Relaxed structures: R-3m Y2C(10-14) on P4/nmm BiOF(001)

1 cell of Y2C(10-14) on 2 of BiOF(001), with [1-210] along [100]; the film is strained by +3.3% and +0.9% in the plane and −1.6% along its normal. The learned potential PET-MAD placed the film on the substrate, for up to three pairs of terminations. DFT then relaxed up to 6 Å on each side of the interface, with the rest of the substrate held and the rest of the film rigid, and the same atoms of each slab alone.

The interface (12 Bi, 5 C, 12 F, 12 O and 10 Y atoms), relaxed in r2SCAN+rVV10:
51
Lattice="3.7289 0 0 0 7.4578 0 0 0 43.2" pbc="T T F"
F 2.001 0.173 7.042
F 2.001 3.902 7.042
Bi 3.627 1.746 7.866
Bi 3.627 5.475 7.866
O 1.844 1.847 9.174
O 3.713 3.707 9.173
O 1.844 5.576 9.174
O 3.713 7.436 9.173
Bi 1.819 3.669 10.462
Bi 1.819 7.398 10.462
F 0.049 1.938 11.335
F 0.049 5.666 11.335
F 1.864 0 13.215
F 1.864 3.729 13.215
Bi 0 1.864 14.065
Bi 0 5.593 14.065
O 0 0 15.362
O 1.864 1.864 15.362
O 0 3.729 15.362
O 1.864 5.593 15.362
Bi 1.864 0 16.66
Bi 1.864 3.729 16.66
F 0 1.864 17.509
F 0 5.593 17.509
F 1.868 0.001 19.402
F 1.865 3.7 19.384
Bi 3.722 1.84 20.24
Bi 3.723 5.573 20.25
O 1.859 1.843 21.541
O 3.725 3.704 21.546
O 1.859 5.575 21.541
O 3.723 7.435 21.532
Bi 1.86 3.696 22.823
Bi 1.859 7.443 22.835
F 3.723 1.835 23.701
F 3.723 5.555 23.705
Y 3.722 5.791 25.91
Y 3.722 1.646 25.978
C 1.857 7.402 26.037
Y 1.857 0.125 28.436
C 3.721 1.813 28.482
Y 1.857 3.512 28.518
Y 3.723 1.933 30.92
C 1.855 3.615 30.995
Y 3.719 5.303 31.071
Y 1.854 3.679 33.471
C 3.711 5.375 33.527
Y 1.849 7.058 33.512
Y 3.71 5.516 35.928
C 1.841 7.245 35.888
Y 3.711 1.33 36.068

The strained slab of R-3m Y2C(10-14) alone (5 C and 10 Y atoms), relaxed in r2SCAN+rVV10:
15
Lattice="3.7289 0 0 0 7.4578 0 0 0 24" pbc="T T F"
Y 3.713 5.661 6.938
Y 3.72 1.46 7.07
C 1.851 7.223 7.129
C 3.718 1.65 9.468
Y 1.853 3.369 9.525
Y 1.853 7.402 9.492
Y 3.719 1.782 11.928
C 1.852 3.463 12.002
Y 3.716 5.152 12.078
Y 1.851 3.527 14.479
C 3.708 5.223 14.535
Y 1.846 6.907 14.519
Y 3.707 5.364 16.935
C 1.838 7.094 16.896
Y 3.708 1.178 17.075
